Relaxed structures: AlPd on amorphous HfO2

The learned potential PET-MAD made the oxide and the electrode by melting and quenching. DFT then relaxed the atoms toward forces of 0.1 eV/Å.

A periodic stack of oxide and electrode (Al39Hf42O84Pd38), relaxed in r2SCAN:
203
Lattice="10.5 0 0 0 10.5 0 0 0 26.2468" pbc="T T T"
Hf 6.176 4.341 0.005
Hf 1.361 1.663 0.228
Hf 0.12 8.951 0.546
O 8.053 5.751 0.57
O 9.964 2.351 0.7
Hf 8.003 1.607 0.863
O 0.361 4.968 0.891
O 6.066 2.47 1.036
O 1.798 10.319 0.981
O 1.7 7.98 1.474
O 9.491 10.313 1.525
O 2.642 5.632 1.716
O 7.049 0.029 1.924
O 7.094 7.758 1.922
O 4.311 9.664 1.887
O 5.928 5.028 1.966
O 9.813 7.72 1.982
O 1.628 2.631 2.05
O 8.111 3.349 2.208
Hf 10.148 3.455 2.493
Hf 1.015 6.346 2.587
Hf 7.734 5.835 2.66
Hf 8.429 9.058 2.849
Hf 2.521 9.352 2.815
Hf 5.8 3.239 2.942
O 4.291 1.646 3.024
O 9.668 5.326 3.148
Hf 5.574 0.062 3.305
O 1.709 0.416 3.801
Hf 2.616 2.587 3.783
O 6.671 1.772 4.028
O 9.697 2.162 3.959
O 1.385 4.368 3.958
O 1.584 7.863 3.992
O 8.144 7.155 4.215
O 4.282 3.796 4.26
O 7.205 4.612 4.425
O 4.131 9.367 4.351
O 7.047 9.6 4.381
O 9.742 9.467 4.57
Hf 0.143 0.821 5.079
O 4.896 6.465 5.319
Hf 7.81 2.736 5.398
O 1.499 2.321 5.538
Hf 8.669 5.932 5.696
O 0.246 6.201 5.711
Hf 0.748 8.175 5.821
Hf 4.394 8.193 5.944
O 9.37 3.992 5.977
Hf 1.023 4.301 6.021
O 8.656 0.98 6.08
Hf 4.874 4.622 6.083
Hf 8.008 9.59 6.153
O 6.223 3.12 6.465
O 2.94 4.503 6.542
O 9.118 7.886 6.631
O 2.541 8.139 6.582
O 6.027 9.149 6.775
O 0.535 10.116 6.762
Pd 6.183 6.259 8.205
Al 8.868 7.494 8.425
Al 0.272 0.013 8.494
Al 6.221 8.812 8.578
Pd 2.28 3.735 8.732
Al 8.132 4.926 8.691
Pd 10.488 5.388 8.876
Pd 5.938 3.562 9.15
Al 4.01 5.496 9.247
Pd 8.337 10.017 9.17
Al 10.46 2.827 9.446
Pd 5.447 0.619 9.534
Al 7.611 1.778 9.86
Pd 1.855 1.121 10.086
Pd 10.479 8.484 10.083
Pd 2.057 6.644 10.332
Pd 4.702 7.722 10.263
Al 2.477 9.14 10.3
Al 3.904 2.616 10.389
Pd 7.51 7.522 10.504
Al 6.33 5.332 10.831
Pd 8.479 3.823 10.926
Al 1.615 4.227 11.05
Al 9.727 6.271 11.116
Al 9.862 0.09 11.226
Al 6.821 9.992 11.197
Pd 4.27 10.074 11.84
Pd 4.094 5.197 11.876
Pd 0.125 2.319 12.036
Pd 5.817 2.353 11.972
Al 1.963 0.425 12.467
Al 3.285 7.567 12.489
Al 0.758 8.464 12.62
Pd 8.713 8.726 12.635
Al 5.995 7.984 12.716
Al 8.193 1.739 12.77
Pd 2.844 2.755 12.766
Pd 1.175 5.929 12.831
Pd 7.714 6.001 12.851
Al 9.726 4.295 13.133
Al 5.841 4.422 13.641
Pd 6.553 10.421 13.583
Pd 10.228 0.194 13.889
Al 4.393 1.137 13.971
Al 3.017 4.861 14.108
Al 9.765 6.846 14.132
Pd 2.902 9.386 14.317
Pd 4.592 6.785 14.582
Pd 6.66 2.401 14.775
Al 1.574 1.567 14.919
Pd 0.869 4.024 15.12
Al 8.347 9.424 15.087
Al 9.292 2.247 15.218
Al 7.067 6.775 15.174
Pd 8.562 4.734 15.309
Pd 1.684 6.88 15.4
Al 5.391 9.146 15.392
Pd 3.518 2.928 15.737
Al 0.729 9.245 15.784
Pd 5.795 4.693 16.231
Pd 9.598 7.274 16.474
Al 3.358 5.214 16.648
Al 5.188 1.403 16.714
Al 3.05 8.4 16.84
Pd 2.696 0.421 16.941
Pd 7.598 0.559 16.904
Pd 10.449 0.834 16.904
Al 7.502 3.035 17.074
Pd 7.27 8.293 17.191
Al 5.251 6.939 17.314
Al 0.746 5.699 17.438
Pd 9.942 3.594 17.563
Al 7.777 5.745 17.703
Pd 5.024 9.642 17.742
Al 1.855 2.706 17.774
Al 9.286 9.399 18.01
Pd 3.18 6.59 18.579
O 0.64 6.322 19.142
O 7.495 5.74 19.5
O 2.281 2.649 19.754
O 9.288 8.715 19.75
Hf 7.237 7.889 19.997
Hf 1.968 0.504 20.128
O 5.287 7.634 20.054
O 0.032 0.43 20.152
O 7.643 1.764 20.314
Hf 7.601 3.823 20.292
O 9.55 3.859 20.347
Hf 0.854 4.526 20.259
O 2.117 8.87 20.308
O 5.445 3.128 20.395
O 4.098 10.486 20.425
Hf 0.446 7.799 20.55
O 6.934 9.819 20.682
O 2.867 5.363 20.813
Hf 5.704 1.135 21.032
Hf 8.782 0.296 21.168
Hf 4.083 8.575 21.231
Hf 3.65 3.552 21.262
O 0.545 6.141 21.706
O 8.044 7.172 21.805
O 1.446 3.609 22.065
O 1.749 0.631 22.218
O 7.431 4.205 22.279
O 0.116 8.768 22.304
O 4.198 1.933 22.385
O 9.4 1.676 22.505
O 5.111 6.684 22.573
O 6.765 1.192 22.708
O 2.748 7.826 22.71
O 5.003 9.362 22.851
Hf 2.169 5.755 22.993
O 8.425 9.816 22.998
Hf 6.926 6.052 23.05
O 3.615 4.308 23.162
Hf 0.672 2.226 23.296
Hf 1.587 9.523 23.569
Hf 9.176 8.111 23.665
Hf 7.876 2.606 23.802
O 6.993 8.029 24
Hf 6.616 10.112 24.029
O 9.759 3.422 24.106
Hf 4.538 7.695 24.244
O 8.657 6.161 24.287
Hf 4.144 2.619 24.444
O 5.988 3.374 24.354
O 0.89 5.472 24.574
O 0.822 0.615 24.708
O 5.117 0.788 24.806
O 0.457 8.394 24.798
O 3.166 6.402 24.859
O 3.111 9.212 24.876
O 1.829 3.058 24.968
O 5.939 6.139 25.141
O 7.792 0.986 25.179
Hf 9.615 4.858 25.506
O 7.989 3.508 25.709
O 8.742 8.62 25.721
O 5.575 8.879 25.743
O 4.149 4.089 25.992
Hf 2.39 5.038 26.116
O 3.364 1.632 26.21
Hf 7.173 7.519 26.151
Hf 4.054 10.289 26.226

A periodic stack of oxide and electrode (Al39Hf42O84Pd38), relaxed in r2SCAN:
203
Lattice="10.5 0 0 0 10.5 0 0 0 26.7931" pbc="T T T"
O 7.092 1.29 0.012
Hf 3.075 2.039 0.144
O 1.782 6.163 0.081
O 4.165 3.827 0.157
Hf 6.372 3.118 0.638
Hf 5.713 0.007 0.665
Hf 5.945 7.163 0.718
O 1.69 8.672 0.778
O 4.46 8.857 0.76
O 8.328 3.855 0.879
O 10.028 5.706 1.05
O 7.255 9.045 0.957
O 4.024 6.457 1.093
O 2.164 0.724 1.37
O 4.882 1.801 1.533
Hf 0.084 3.805 1.548
O 7.67 6.452 1.635
Hf 0.293 10.202 1.637
O 2.171 3.281 1.736
O 9.87 8.315 1.729
Hf 0.921 7.035 1.782
O 10.423 1.852 2.218
O 5.719 4.46 2.175
Hf 3.748 4.735 2.153
O 5.78 10.26 2.737
O 8.832 10.386 2.725
O 7.139 2.539 2.782
O 5.823 7.699 2.813
Hf 8.076 8.454 2.858
O 1.179 5.247 2.977
Hf 4.091 8.994 2.993
Hf 7.518 4.759 3.062
Hf 2.127 1.689 3.265
O 2.347 7.766 3.305
O 9.349 3.85 3.515
Hf 8.828 1.638 3.647
O 1.005 10.413 3.596
O 3.629 0.386 3.74
Hf 5.407 1.568 3.658
O 3.825 3.144 3.678
O 4.117 5.779 3.908
O 7.923 6.527 4.081
O 9.87 8.225 4.325
O 1.05 2.556 4.679
O 6.25 4.709 4.743
O 7.052 1.124 4.812
Hf 0.605 4.453 4.778
Hf 5.924 6.933 4.801
O 7.264 8.823 4.835
O 4.367 8.361 4.885
Hf 2.839 6.99 5.185
O 9.426 0.717 5.375
Hf 0.343 9.73 5.366
Hf 4.387 4.185 5.495
O 2.372 4.996 5.594
O 4.706 2.1 5.676
Hf 8.904 7.179 5.837
O 9.974 5.554 5.906
O 1.493 8.086 6.196
Hf 7.655 10.294 6.182
O 4.571 6.236 6.308
O 2.22 10.475 6.352
O 7.01 6.918 6.601
O 9.207 9.028 6.667
Hf 3.992 0.739 6.946
O 5.842 10.212 7.246
Al 5.758 6.323 7.742
Al 1.884 9.2 7.693
Pd 10.107 9.699 8.743
Pd 5.374 4.206 8.764
Al 6.503 1.981 8.868
Pd 3.621 2.136 9.002
Al 7.919 4.368 8.985
Al 5.601 9.466 8.969
Pd 9.09 1.927 9.138
Al 1.162 1.261 9.159
Pd 10.251 4.978 9.162
Pd 1.466 7.333 9.268
Pd 4.584 7.262 9.635
Al 9.365 7.291 9.619
Al 3.019 5.169 9.737
Pd 3.185 9.77 9.675
Al 8.138 0.05 10.446
Pd 7.157 8.126 10.445
Pd 1.551 3.443 10.729
Pd 5.408 0.753 10.774
Al 5.944 5.594 10.838
Al 0.697 9.31 10.881
Pd 7.116 3.029 10.987
Al 9.585 3.315 11.216
Al 2.958 1.212 11.32
Al 0.516 5.981 11.336
Al 2.737 7.679 11.305
Pd 4.321 3.469 11.411
Pd 8.42 5.527 11.477
Pd 0.296 1.128 11.597
Al 4.961 9.021 11.954
Pd 9.423 7.985 12.11
Al 2.67 4.806 12.663
Pd 7.066 10.148 12.68
Pd 4.336 6.684 12.866
Al 5.924 2.138 12.953
Al 7.027 7.179 12.997
Pd 6.211 4.679 13.108
Al 9.521 10.265 13.129
Pd 0.123 4.398 13.295
Al 1.973 10.056 13.295
Pd 8.492 2.128 13.368
Pd 2.208 2.372 13.383
Pd 1.442 7.446 13.405
Pd 4.302 0.533 13.802
Al 8.258 4.414 14.349
Al 9.798 6.598 14.357
Pd 5.544 8.65 14.535
Pd 8.344 8.639 14.669
Al 7.04 0.501 15.059
Al 0.41 2.698 15.101
Pd 2.352 5.07 15.081
Al 3.239 7.547 15.121
Al 5.017 5.338 15.156
Al 3.683 2.625 15.25
Pd 6.281 2.94 15.294
Pd 9.691 0.512 15.424
Al 0.569 8.805 15.386
Pd 1.995 0.558 15.7
Al 7.512 6.508 16.029
Al 4.164 9.908 16.228
Pd 9.935 4.884 16.256
Al 8.504 2.66 16.498
Pd 5.148 7.179 16.816
Al 6.829 8.99 16.845
Pd 9.311 8.124 17.115
Pd 4.193 3.959 17.179
Pd 2.174 8.575 17.302
Al 5.768 1.874 17.393
Al 1.667 4.08 17.369
Pd 8.037 0.463 17.62
Pd 0.264 2.143 17.622
Al 3.125 6.22 17.73
Al 0.137 10.189 17.741
Al 2.96 1.555 17.903
Al 0.51 6.639 17.957
Pd 5.256 10.266 18.349
O 10.363 6.393 19.648
O 2.83 1.318 19.736
O 7.112 4.975 19.838
Hf 1.164 2.437 20.274
Hf 8.325 6.446 20.281
O 7.546 8.187 20.345
O 5.443 10.297 20.608
O 1.76 4.278 20.692
O 9.977 2.197 21.143
Hf 4.132 1.096 21.271
O 4.594 3.149 21.256
Hf 1.001 6.109 21.336
Hf 6.223 4.381 21.479
Hf 6.875 9.421 21.704
O 8.913 10.14 21.789
O 9.546 6.06 21.949
O 3.016 6.259 21.856
O 3 9.919 22.111
O 2.306 2.139 22.228
O 7.12 6.088 22.178
O 7.699 3.373 22.295
O 1.036 7.979 22.34
Hf 3.049 4.117 22.472
Hf 8.772 1.538 22.553
O 6.802 0.848 22.652
O 5.283 8.236 22.748
Hf 3.183 8.017 22.914
O 1.054 4.883 23.081
O 4.944 4.894 23.143
Hf 10.018 9.056 23.146
O 4.409 1.256 23.411
Hf 8.908 4.762 23.35
O 7.931 8.474 23.382
O 0.391 0.39 23.599
Hf 2.575 0.511 23.812
O 9.615 2.927 23.946
Hf 6.575 7.155 23.955
O 7.387 5.284 24.537
O 2.447 6.772 24.534
O 8.473 0.688 24.582
Hf 6.108 1.104 24.591
O 3.009 3.995 24.604
O 2.946 9.199 24.678
O 9.841 5.544 25.036
O 9.915 8.655 25.043
Hf 1.335 5.153 25.105
Hf 4.95 4.704 25.172
Hf 10.308 1.617 25.32
O 6.078 3.038 25.255
O 1.829 1.448 25.448
O 4.968 6.898 25.398
O 6.314 9.75 25.38
O 7.552 7.433 25.895
Hf 8.314 9.475 25.896
O 4.427 0.905 25.996
Hf 3.027 7.763 26.288
O 0.445 3.384 26.378
Hf 8.399 5.647 26.536
O 6.323 5.192 26.714
O 9.814 0.271 26.766

A periodic stack of oxide and electrode (Al39Hf42O84Pd38), relaxed in r2SCAN:
203
Lattice="10.5 0 0 0 10.5 0 0 0 26.1146" pbc="T T T"
Hf 1.029 4.316 0.134
O 3.011 4.861 0.187
Hf 1.338 0.792 0.296
O 8.618 0.99 0.443
Hf 7.417 4.235 0.443
O 7.278 9.333 0.39
O 0.525 9.451 0.443
O 6.802 6.081 0.538
Hf 4.64 6.09 0.576
O 9.266 7.651 0.626
O 3.015 7.825 0.579
O 5.635 1.732 1.129
Hf 3.948 3.16 1.197
Hf 0.963 7.602 1.165
Hf 7.44 7.725 1.596
O 5.35 7.631 1.804
Hf 4.256 9.325 1.802
O 2.622 10.497 1.77
O 2.059 3.386 1.924
O 10.158 4.124 1.861
Hf 9.392 2.148 1.979
O 0.517 1.072 2.215
O 4.708 4.87 2.229
O 7.593 3.378 2.251
O 1.024 6.26 2.676
O 0.482 8.685 3.003
Hf 6.197 1.766 3.13
O 8.088 0.929 3.151
O 4.336 2.647 3.237
O 7.908 6.217 3.216
O 5.188 10.429 3.167
O 7.464 8.742 3.289
Hf 1.052 4.246 3.513
Hf 1.458 10.345 3.538
O 3.312 8.683 3.702
O 9.721 2.887 3.939
Hf 8.357 4.466 4.186
Hf 4.591 4.416 4.269
O 2.755 5.228 4.378
Hf 10.404 7.259 4.354
O 6.532 3.497 4.605
O 10.285 0.248 4.71
O 10.167 5.292 4.66
Hf 8.15 10.124 4.744
O 5.145 6.373 4.753
Hf 7.008 7.295 4.838
O 2.761 0.516 4.949
Hf 3.188 7.206 5.001
O 6.249 0.992 5.067
O 1.445 2.92 5.163
Hf 4.652 10.08 5.245
O 8.921 8.249 5.256
O 1.335 7.49 5.565
O 6.394 9.032 5.608
Hf 10.16 1.969 5.799
O 7.758 5.732 5.815
O 4.176 3.522 6.145
O 8.418 0.956 6.327
O 8.698 3.485 6.255
O 3.773 8.491 6.442
Hf 2.768 2.008 6.479
Hf 6.934 2.359 6.475
O 4.427 0.798 6.833
O 0.918 1.327 7.23
Al 8.376 5.026 7.361
Al 4.474 4.027 7.938
Al 3.567 8.286 8.268
Al 4.914 0.907 8.609
Pd 7.394 1.049 8.742
Pd 0.048 5.982 8.652
Pd 5.9 9.003 8.812
Pd 6.709 3.899 8.877
Al 1.03 1.064 9.056
Pd 7.66 6.773 9.122
Pd 4.779 6.231 9.157
Pd 0.382 9.124 9.166
Pd 3.009 2.525 9.314
Al 2.251 4.932 9.465
Al 8.275 9.259 9.54
Al 8.952 4.831 10
Pd 3.22 10.115 10.041
Pd 0.202 3.136 10.219
Pd 2.203 7.291 10.213
Al 9.99 7.33 10.644
Pd 9.616 0.647 10.72
Al 7.877 2.42 10.67
Al 4.769 8.146 10.78
Pd 6.441 0.016 11.129
Pd 4.355 4.29 11.096
Al 6.606 5.324 11.092
Al 4.323 1.647 11.295
Al 1.108 9.648 11.523
Al 2.147 3.269 11.639
Pd 0.466 5.393 11.832
Pd 8.726 8.993 12.01
Pd 8.593 4.147 12.393
Al 2.748 6.081 12.48
Pd 6.245 2.645 12.614
Pd 3.13 8.621 12.638
Pd 5.183 6.5 12.715
Al 10.333 2.354 12.759
Al 6.409 8.717 12.907
Al 8.589 6.595 12.967
Al 7.856 0.683 13.146
Pd 0.399 7.806 13.189
Pd 4.689 0.272 13.281
Pd 10.444 0.076 13.624
Al 4.253 3.867 13.592
Al 2.338 1.285 13.694
Pd 1.802 3.924 13.973
Al 6.786 4.75 14.099
Al 8.834 8.81 14.544
Al 9.927 4.387 14.642
Pd 8.163 2.607 14.756
Al 1.842 9.286 14.779
Al 1.438 6.475 14.907
Pd 6.825 7.105 14.851
Al 4.468 8.341 14.88
Al 5.67 1.79 14.993
Pd 3.801 5.891 15.077
Pd 6.561 9.915 15.244
Pd 0.475 1.993 15.578
Pd 9.451 6.573 15.662
Pd 3.695 0.274 15.873
Al 2.966 2.848 16.002
Al 8.884 0.579 16.218
Pd 5.37 3.909 16.277
Pd 10.49 9.096 16.491
Pd 1.37 4.694 16.701
Al 7.487 5.414 16.792
Pd 2.716 8.155 17.012
Al 7.822 8.412 16.983
Pd 9.361 3.901 17.09
Al 1.577 0.393 17.154
Al 7.312 2.613 17.269
Pd 5.571 6.86 17.37
Al 0.521 6.888 17.52
Al 5.005 9.272 17.458
Al 3.47 5.654 17.566
Al 4.794 1.668 17.666
Pd 6.922 0.281 17.982
O 1.56 0.388 18.978
O 4.126 1.882 19.371
O 3.433 5.285 19.409
O 0.346 6.782 19.362
Hf 1.408 4.886 19.542
Hf 1.03 8.967 19.624
O 9.613 9.391 19.594
Hf 5.355 5.758 19.999
O 6.227 3.899 20.145
O 1.424 3.047 20.239
Hf 2.515 1.368 20.495
Hf 5.944 1.819 20.514
O 8.089 1.84 20.597
O 9.881 4.617 20.676
O 5.452 7.71 20.702
O 7.497 5.952 20.941
O 2.562 9.708 21.029
Hf 8.519 10.285 20.954
O 6.365 10.355 20.985
Hf 9.488 6.83 21.058
Hf 4.674 9.382 21.348
Hf 7.954 3.91 21.441
O 0.557 8.1 21.476
O 1.912 5.263 21.647
O 8.137 8.277 21.719
O 4.192 1.08 21.796
O 10.127 0.053 22.055
O 4.739 5.79 22.081
O 6.509 2.615 22.308
Hf 0.662 3.726 22.27
O 1.767 1.964 22.456
Hf 6.612 7.033 22.634
O 9.795 5.933 22.804
O 9.349 3.03 22.893
Hf 0.915 9.372 23.032
O 7.087 4.975 23.225
O 5.157 8.719 23.152
Hf 3.075 5.623 23.25
O 3.873 3.648 23.541
O 2.39 7.592 23.528
Hf 3.34 1.643 23.74
Hf 5.841 3.532 23.899
O 1.345 4.308 24.098
O 2.619 10.186 24.122
O 10.171 8.351 24.199
O 7.995 0.243 24.272
O 5.239 1.476 24.344
O 7.667 7.407 24.299
O 0.121 0.411 24.647
Hf 9.196 1.895 24.556
Hf 9.364 6.434 24.643
O 4.55 6.593 24.697
Hf 3.783 8.512 24.672
O 7.346 2.688 25.161
O 9.088 4.622 25.538
Hf 9.161 9.485 25.567
Hf 6.467 0.619 25.713
O 2.866 2.007 25.77
O 0.668 6.254 25.847
O 5.416 4.133 25.941
O 4.785 9.805 25.998
O 0.096 2.45 26.079

A periodic stack of oxide and electrode (Al39Hf42O84Pd38), relaxed in r2SCAN:
203
Lattice="10.5 0 0 0 10.5 0 0 0 25.9038" pbc="T T T"
Hf 3.183 9.056 0.045
Hf 8.487 4.46 0.147
Hf 8.232 9.502 0.071
Hf 0.233 1.682 0.287
Hf 5.751 6.597 0.339
O 9.884 8.228 0.318
O 1.696 0.138 0.719
O 1.984 5.289 1.135
O 6.841 8.339 1.138
O 4.333 10.493 1.075
O 6.863 0.51 1.174
O 4.044 2.627 1.341
O 9.171 2.755 1.302
O 10.019 5.361 1.285
O 1.813 7.877 1.259
O 7.323 5.61 1.387
O 4.511 5.343 1.468
O 4.312 7.962 1.618
O 9.422 10.455 1.731
O 1.221 2.565 1.896
Hf 0.081 8.843 2.192
Hf 2.702 1.014 2.357
Hf 5.726 9.601 2.438
Hf 3.082 6.551 2.514
Hf 8.132 1.541 2.564
O 6.664 2.867 2.637
Hf 0.721 4.435 2.726
Hf 5.024 3.87 2.952
O 9.223 7.736 3.058
Hf 8.123 6.086 3.242
O 1.152 6.449 3.307
O 1.286 10.06 3.318
O 2.908 4.479 3.432
O 4.214 0.126 3.526
O 6.028 5.555 3.651
O 7.137 0.113 3.77
O 9.223 4.531 3.75
O 5.558 8.544 4.134
O 2.225 1.763 4.159
O 9.265 1.682 4.309
O 3.467 6.974 4.485
O 4.646 3.119 4.782
O 0.854 4.375 4.88
O 7.683 6.902 5.116
Hf 0.982 0.351 5.212
Hf 5.617 6.796 5.229
Hf 1.659 6.321 5.281
Hf 2.605 3.276 5.44
Hf 4.496 9.899 5.441
Hf 7.799 0.555 5.611
Hf 9.615 3.34 5.608
O 9.627 9.946 5.627
O 0.468 7.73 5.811
O 7.543 2.635 5.906
O 2.614 10.077 5.94
O 0.792 2.199 6.133
O 5.69 0.837 6.177
Hf 9.028 7.976 6.308
O 5.341 5.15 6.395
O 2.763 5.147 6.493
Hf 5.656 2.964 6.555
O 7.401 9.293 6.635
O 5.002 8.245 6.658
O 3.605 2.611 7.099
Pd 9.144 5.12 7.59
Al 4.102 5.438 7.697
Al 6.287 8.572 7.908
Pd 9.826 10.197 8.094
Pd 9.859 2.388 8.279
Pd 0.454 7.24 8.277
Al 3.49 2.78 8.914
Al 0.544 4.726 8.945
Al 7.364 6.112 8.917
Al 7.838 3.244 9.162
Pd 5.552 4.165 9.287
Al 9.035 8.398 9.485
Pd 2.796 5.369 9.739
Pd 5.125 6.901 9.717
Al 0.954 0.199 9.801
Al 8.53 0.665 10.07
Pd 1.292 2.761 10.248
Pd 6.681 9.232 10.207
Pd 3.323 0.816 10.391
Pd 6.16 1.676 10.505
Pd 9.608 6.238 10.515
Al 1.38 7.571 10.507
Al 4.081 8.924 10.705
Pd 7.526 4.548 11.282
Pd 3.918 3.416 11.479
Al 7.342 7.171 11.496
Al 1.24 5.009 11.667
Al 9.61 3.226 11.847
Al 5.251 5.511 11.921
Pd 9.005 8.996 11.947
Pd 1.866 9.546 11.898
Pd 10.309 0.904 11.976
Pd 3.173 6.735 12.179
Al 6.818 10.455 12.341
Al 4.129 0.322 12.645
Al 1.959 2.219 12.633
Al 6.324 2.853 12.65
Pd 5.442 8.239 12.83
Al 9.212 5.685 12.927
Pd 0.591 7.307 12.945
Al 3.187 4.593 13.558
Pd 6.946 6.034 13.817
Al 2.973 8.579 13.931
Pd 4.314 2.383 14.032
Pd 0.557 4.358 13.98
Al 0.045 9.519 13.97
Pd 8.309 0.41 14.169
Pd 8.244 3.572 14.25
Al 10.264 1.93 14.294
Pd 2.129 0.442 14.476
Al 7.533 8.465 14.514
Pd 5.485 10.257 14.731
Al 1.647 6.309 15.009
Al 4.81 6.882 15.004
Al 5.668 4.325 15.16
Pd 9.497 6.729 15.243
Al 6.57 1.912 15.345
Pd 3.27 4.526 15.963
Pd 1.296 2.731 16.054
Al 3.518 1.678 16.187
Pd 1.597 8.553 16.183
Pd 9.453 9.227 16.294
Al 9.7 4.329 16.403
Al 7.413 6.069 16.413
Al 3.87 9.384 16.498
Pd 9.114 1.75 16.559
Al 0.807 0.395 16.675
Al 7.441 10.393 16.697
Pd 6.102 8.291 16.765
Pd 7.124 3.604 17.104
Al 2.976 6.74 17.309
Al 0.063 6.997 17.433
Pd 5.307 0.78 17.486
Pd 5.194 5.737 17.529
Al 4.703 3.326 17.817
Pd 1.212 4.872 17.815
Al 0.193 2.49 18.356
O 1.345 0.838 18.478
O 10.302 7.726 19.053
Hf 0.988 9.35 19.388
O 3.151 9.345 19.498
O 4.013 3.033 19.562
Hf 3.184 0.993 19.661
O 5.142 0.473 19.796
O 6.916 8.506 19.848
O 8.82 5.374 19.916
O 10.167 2.581 20.068
O 9.851 10.299 20.144
O 6.495 4.01 20.165
Hf 3.902 5.071 20.297
O 4.99 6.779 20.34
O 7.532 1.618 20.374
Hf 4.919 8.893 20.411
Hf 0.183 6.293 20.476
Hf 7.12 6.548 20.522
O 2.085 5.529 20.683
Hf 7.914 10.172 20.674
Hf 8.386 3.607 20.758
O 1.716 0.212 20.915
Hf 5.622 2.285 20.912
O 1.087 8.103 21.236
O 8.775 7.439 21.462
Hf 0.048 1.22 21.606
O 3.829 1.526 21.714
O 6.226 9.972 21.837
O 4.65 4.26 22.008
O 7.52 4.981 22.294
O 10.218 5.467 22.3
O 3.992 8.793 22.262
O 8.844 0.31 22.428
O 1.418 2.74 22.41
O 9.306 2.802 22.47
O 6.434 7.254 22.468
O 6.556 2.46 22.716
Hf 2.06 8.999 22.681
O 1.316 0.266 23.337
Hf 8.372 6.603 23.261
Hf 2.856 1.651 23.458
Hf 0.42 4.079 23.507
Hf 5.918 8.907 23.499
Hf 5.871 4.248 23.615
Hf 8.178 1.723 23.864
O 7.802 8.339 24.332
O 3.871 0.132 24.534
O 4.38 2.752 24.5
O 1.908 8.126 24.506
O 6.671 0.187 24.557
O 1.743 5.189 24.582
O 9.622 5.752 24.742
O 9.71 3.101 24.848
O 7.055 5.639 24.782
O 4.582 5.277 24.909
O 4.83 8.093 25.041
O 9.298 0.577 25.141
O 1.807 2.614 25.095
O 6.991 2.965 25.21
Hf 5.342 1.286 25.704
Hf 3.218 4.125 25.819
Hf 0.727 6.551 25.814
